Relaxed crystal structures

AgAu3Bi2 (R-3m), relaxed in r2SCAN+rVV10:
{"group": "R-3m", "cell": {"a": 5.594, "c": 14.081}, "sites": [["Ag", "3a", 0, 0, 0], ["Au", "9d", 0.5, 0, 0.5], ["Bi", "6c", 0, 0, 0.3778]]}

Ni4AgBi5 (Cmcm), relaxed in r2SCAN+rVV10:
{"group": "Cmcm", "cell": {"a": 20.947, "b": 7.237, "c": 5.336}, "sites": [["Ag", "4a", 0, 0, 0], ["Ni", "8e", 0.2034, 0, 0], ["Ni", "8e", 0.3961, 0, 0], ["Bi", "4c", 0, 0.3673, 0.25], ["Bi", "8g", 0.2002, 0.3298, 0.25], ["Bi", "8g", 0.3889, 0.3213, 0.25]]}

Ni4AgBi5 (Cmcm), relaxed in rev-vdW-DF2:
{"group": "Cmcm", "cell": {"a": 21.173, "b": 7.315, "c": 5.369}, "sites": [["Ag", "4a", 0, 0, 0], ["Ni", "8e", 0.2032, 0, 0], ["Ni", "8e", 0.3963, 0, 0], ["Bi", "4c", 0, 0.3661, 0.25], ["Bi", "8g", 0.2004, 0.3304, 0.25], ["Bi", "8g", 0.3892, 0.3213, 0.25]]}

Ag45Bi30As2 (P-1), relaxed in r2SCAN+rVV10:
{"group": "P-1", "cell": {"a": 6.505, "b": 6.475, "c": 43.946, "alpha": 87.51, "beta": 89.95, "gamma": 88.83}, "sites": [["Ag", "1a", 0, 0, 0], ["Ag", "2i", 0.1997, 0.4001, 0.0002], ["Ag", "2i", 0.4, 0.7999, 0], ["Ag", "2i", 0.5011, 0.4859, 0.046], ["Ag", "2i", 0.7002, 0.8853, 0.0458], ["Ag", "2i", 0.8998, 0.2866, 0.046], ["Ag", "2i", 0.1006, 0.6867, 0.046], ["Ag", "2i", 0.2998, 0.0856, 0.046], ["Ag", "2i", -0.0004, -0.027, 0.0919], ["Ag", "2i", 0.2003, 0.3726, 0.0919], ["Ag", "2i", 0.4016, 0.7712, 0.0919], ["Ag", "2i", 0.6, 0.1709, 0.0918], ["Ag", "2i", 0.8015, 0.5729, 0.092], ["Ag", "2i", 0.5021, 0.4559, 0.1378], ["Ag", "2i", 0.7012, 0.8595, 0.1383], ["Ag", "2i", 0.8994, 0.2574, 0.138], ["Ag", "2i", 0.1014, 0.6608, 0.138], ["Ag", "2i", 0.3, 0.057, 0.1378], ["Ag", "2i", 0.0016, -0.0547, 0.1849], ["Ag", "2i", 0.2009, 0.3453, 0.1826], ["Ag", "2i", 0.4007, 0.7427, 0.1836], ["Ag", "2i", 0.5994, 0.1439, 0.1847], ["Ag", "2i", 0.8026, 0.543, 0.1836], ["Bi", "2i", 0.2045, 0.2729, 0.2473], ["Bi", "2i", 0.69, 0.7964, 0.2378], ["Bi", "2i", 0.7364, 0.3144, 0.2449], ["Bi", "2i", 0.2134, 0.8027, 0.2456], ["Bi", "2i", 0.2342, 0.2899, 0.3224], ["Bi", "2i", 0.733, 0.7921, 0.3188], ["Bi", "2i", 0.7023, 0.2634, 0.3173], ["Bi", "2i", 0.2026, 0.761, 0.3181], ["Bi", "2i", 0.2124, 0.2475, 0.3954], ["Bi", "2i", 0.7148, 0.7536, 0.3898], ["Bi", "2i", 0.7451, 0.2815, 0.3913], ["Bi", "2i", 0.2455, 0.7794, 0.3921], ["As", "2i", 0.2673, 0.2786, 0.4656], ["Bi", "2i", 0.7608, 0.7707, 0.4688], ["Bi", "2i", 0.6978, 0.2454, 0.4631], ["Bi", "2i", 0.2332, 0.7118, 0.4638]]}

Ag4Bi7As8 (P21/m), relaxed in r2SCAN+rVV10:
{"group": "P2_1/m", "cell": {"a": 4.326, "b": 4.152, "c": 53.406, "beta": 88.66}, "sites": [["Ag", "2e", 0.4917, 0.25, 0.0177], ["Ag", "2e", 1.0001, 0.75, 0.018], ["Ag", "2e", 0.4868, 0.75, 0.0536], ["Ag", "2e", 0.9875, 0.25, 0.0542], ["As", "2e", 0.9089, 0.75, 0.0918], ["Bi", "2e", 0.4666, 0.25, 0.1032], ["As", "2e", 0.4305, 0.25, 0.1558], ["Bi", "2e", -0.0131, 0.75, 0.1593], ["As", "2e", -0.0424, 0.75, 0.2113], ["Bi", "2e", 0.5175, 0.25, 0.2164], ["As", "2e", 0.4948, 0.25, 0.2688], ["Bi", "2e", 0.0558, 0.75, 0.2739], ["As", "2e", 0.0328, 0.75, 0.326], ["Bi", "2e", 0.5938, 0.25, 0.3312], ["As", "2e", 0.5732, 0.25, 0.3833], ["Bi", "2e", 0.135, 0.75, 0.3888], ["As", "2e", 0.1223, 0.75, 0.441], ["Bi", "2e", 0.6883, 0.25, 0.4462], ["As", "2e", 0.6804, 0.25, 0.4984]]}

Ag7Bi8As9 (P21/m), relaxed in r2SCAN+rVV10:
{"group": "P2_1/m", "cell": {"a": 4.313, "b": 4.154, "c": 65.291, "beta": 90.58}, "sites": [["Ag", "2e", 0.2465, 0.25, -0.0001], ["Ag", "2e", 0.257, 0.75, 0.0293], ["Ag", "2e", 0.7507, 0.25, 0.0294], ["Ag", "2e", 0.2553, 0.25, 0.0587], ["Ag", "2e", 0.7602, 0.75, 0.0589], ["Ag", "2e", 0.2595, 0.75, 0.0882], ["Ag", "2e", 0.7645, 0.25, 0.0885], ["As", "2e", 0.6971, 0.75, 0.1194], ["Bi", "2e", 0.2557, 0.25, 0.1287], ["As", "2e", 0.241, 0.25, 0.1717], ["Bi", "2e", 0.7968, 0.75, 0.1745], ["As", "2e", 0.7883, 0.75, 0.2171], ["Bi", "2e", 0.3486, 0.25, 0.2212], ["As", "2e", 0.347, 0.25, 0.2641], ["Bi", "2e", 0.9085, 0.75, 0.2682], ["As", "2e", 0.9053, 0.75, 0.3109], ["Bi", "2e", 0.4664, 0.25, 0.315], ["As", "2e", 0.465, 0.25, 0.3576], ["Bi", "2e", 0.0267, 0.75, 0.3619], ["As", "2e", 0.028, 0.75, 0.4046], ["Bi", "2e", 0.5905, 0.25, 0.4091], ["As", "2e", 0.5995, 0.25, 0.4517], ["Bi", "2e", 0.1663, 0.75, 0.456], ["As", "2e", 0.1802, 0.75, 0.4987]]}

Ag7Bi8As9 (Pm), relaxed in r2SCAN+rVV10:
{"group": "Pm", "cell": {"a": 4.335, "b": 4.174, "c": 64.63, "beta": 90.59}, "sites": [["Ag", "1a", 0.25, 0, 0], ["Ag", "1b", 0.7541, 0.5, 0.0002], ["Ag", "1b", 0.2588, 0.5, 0.0294], ["Ag", "1a", 0.754, 0, 0.0294], ["Ag", "1a", 0.2585, 0, 0.0585], ["Ag", "1b", 0.7638, 0.5, 0.0588], ["Ag", "1b", 0.2634, 0.5, 0.0879], ["Ag", "1a", 0.7687, 0, 0.0886], ["Ag", "1b", 0.249, 0.5, 0.9707], ["Ag", "1a", 0.7461, 0, 0.9708], ["Ag", "1a", 0.243, 0, 0.9413], ["Ag", "1b", 0.7437, 0.5, 0.9416], ["Ag", "1b", 0.2327, 0.5, 0.9123], ["Ag", "1a", 0.7431, 0, 0.9113], ["As", "1b", 0.6811, 0.5, 0.1199], ["Bi", "1a", 0.2451, 0, 0.1284], ["As", "1a", 0.2148, 0, 0.1722], ["Bi", "1b", 0.7787, 0.5, 0.1746], ["As", "1b", 0.7643, 0.5, 0.2179], ["Bi", "1a", 0.3319, 0, 0.2216], ["As", "1a", 0.3237, 0, 0.2652], ["Bi", "1b", 0.8918, 0.5, 0.2689], ["As", "1b", 0.8802, 0.5, 0.3122], ["Bi", "1a", 0.4477, 0, 0.3158], ["As", "1a", 0.4368, 0, 0.3592], ["Bi", "1b", 0.0047, 0.5, 0.363], ["As", "1b", -0.0065, 0.5, 0.4063], ["Bi", "1a", 0.5613, 0, 0.41], ["As", "1a", 0.5496, 0, 0.4534], ["Bi", "1b", 0.1175, 0.5, 0.4571], ["As", "1b", 0.1057, 0.5, 0.5005], ["Bi", "1a", 0.6737, 0, 0.5042], ["As", "1a", 0.6617, 0, 0.5476], ["Bi", "1b", 0.2297, 0.5, 0.5513], ["As", "1b", 0.2175, 0.5, 0.5947], ["Bi", "1a", 0.7856, 0, 0.5983], ["As", "1a", 0.7737, 0, 0.6417], ["Bi", "1b", 0.3421, 0.5, 0.6454], ["As", "1b", 0.3295, 0.5, 0.6889], ["Bi", "1a", 0.8979, 0, 0.6925], ["As", "1a", 0.8857, 0, 0.7359], ["Bi", "1b", 0.4553, 0.5, 0.7395], ["As", "1b", 0.4429, 0.5, 0.7831], ["Bi", "1a", 0.0112, 0, 0.7869], ["As", "1a", 0.0008, 0, 0.8302], ["Bi", "1b", 0.5708, 0.5, 0.8327], ["As", "1b", 0.6113, 0.5, 0.8768], ["As", "1a", 0.2507, 0, 0.8809]]}

Ag7Bi8As9 (Pm), relaxed in r2SCAN+rVV10:
{"group": "Pm", "cell": {"a": 4.327, "b": 4.169, "c": 97.065, "beta": 90.03}, "sites": [["Ag", "1a", 0.25, 0, 0], ["As", "1b", 0.7545, 0.5, -0.0003], ["Ag", "1b", 0.2533, 0.5, 0.02], ["Ag", "1a", 0.7506, 0, 0.0199], ["Ag", "1a", 0.251, 0, 0.0396], ["Ag", "1b", 0.7538, 0.5, 0.0398], ["Ag", "1b", 0.255, 0.5, 0.0594], ["Ag", "1a", 0.7506, 0, 0.0594], ["Ag", "1a", 0.251, 0, 0.079], ["Ag", "1b", 0.7559, 0.5, 0.0791], ["Ag", "1b", 0.2516, 0.5, 0.0987], ["Ag", "1a", 0.7572, 0, 0.099], ["Ag", "1b", 0.2516, 0.5, 0.9799], ["Ag", "1a", 0.7493, 0, 0.9799], ["Ag", "1a", 0.2479, 0, 0.9601], ["Ag", "1b", 0.7496, 0.5, 0.9601], ["Ag", "1b", 0.2491, 0.5, 0.9405], ["Ag", "1a", 0.7448, 0, 0.9405], ["Ag", "1a", 0.2412, 0, 0.9206], ["Ag", "1b", 0.748, 0.5, 0.921], ["Ag", "1b", 0.2391, 0.5, 0.8999], ["Ag", "1a", 0.741, 0, 0.902], ["As", "1b", 0.6827, 0.5, 0.1199], ["Bi", "1a", 0.2437, 0, 0.1258], ["As", "1a", 0.219, 0, 0.1549], ["Bi", "1b", 0.7803, 0.5, 0.1566], ["As", "1b", 0.7613, 0.5, 0.1854], ["Bi", "1a", 0.327, 0, 0.1879], ["As", "1a", 0.3135, 0, 0.2169], ["Bi", "1b", 0.8796, 0.5, 0.2194], ["As", "1b", 0.8635, 0.5, 0.2483], ["Bi", "1a", 0.4291, 0, 0.2507], ["As", "1a", 0.4131, 0, 0.2796], ["Bi", "1b", 0.9788, 0.5, 0.2821], ["As", "1b", 0.963, 0.5, 0.311], ["Bi", "1a", 0.5286, 0, 0.3135], ["As", "1a", 0.5124, 0, 0.3424], ["Bi", "1b", 1.0779, 0.5, 0.3449], ["As", "1b", 1.0619, 0.5, 0.3738], ["Bi", "1a", 0.6273, 0, 0.3763], ["As", "1a", 0.6113, 0, 0.4052], ["Bi", "1b", 0.1767, 0.5, 0.4077], ["As", "1b", 0.1608, 0.5, 0.4366], ["Bi", "1a", 0.7262, 0, 0.4391], ["As", "1a", 0.7104, 0, 0.468], ["Bi", "1b", 0.2758, 0.5, 0.4705], ["As", "1b", 0.2601, 0.5, 0.4994], ["Bi", "1a", 0.8254, 0, 0.5019], ["As", "1a", 0.8099, 0, 0.5308], ["Bi", "1b", 0.3752, 0.5, 0.5334], ["As", "1b", 0.3599, 0.5, 0.5622], ["Bi", "1a", 0.9251, 0, 0.5648], ["As", "1a", 0.91, 0, 0.5936], ["Bi", "1b", 0.4753, 0.5, 0.5962], ["As", "1b", 0.4603, 0.5, 0.625], ["Bi", "1a", 1.0255, 0, 0.6276], ["As", "1a", 1.0108, 0, 0.6564], ["Bi", "1b", 0.5761, 0.5, 0.659], ["As", "1b", 0.5617, 0.5, 0.6878], ["Bi", "1a", 1.127, 0, 0.6905], ["As", "1a", 1.1129, 0, 0.7193], ["Bi", "1b", 0.6785, 0.5, 0.7219], ["As", "1b", 0.6649, 0.5, 0.7507], ["Bi", "1a", 0.2307, 0, 0.7533], ["As", "1a", 1.2179, 0, 0.7821], ["Bi", "1b", 0.7849, 0.5, 0.7847], ["As", "1b", 0.7722, 0.5, 0.8137], ["Bi", "1a", 0.3389, 0, 0.8163], ["As", "1a", 0.3335, 0, 0.8452], ["Bi", "1b", 0.904, 0.5, 0.8473], ["As", "1b", 0.8509, 0.5, 0.8765], ["As", "1a", 0.4897, 0, 0.8779]]}
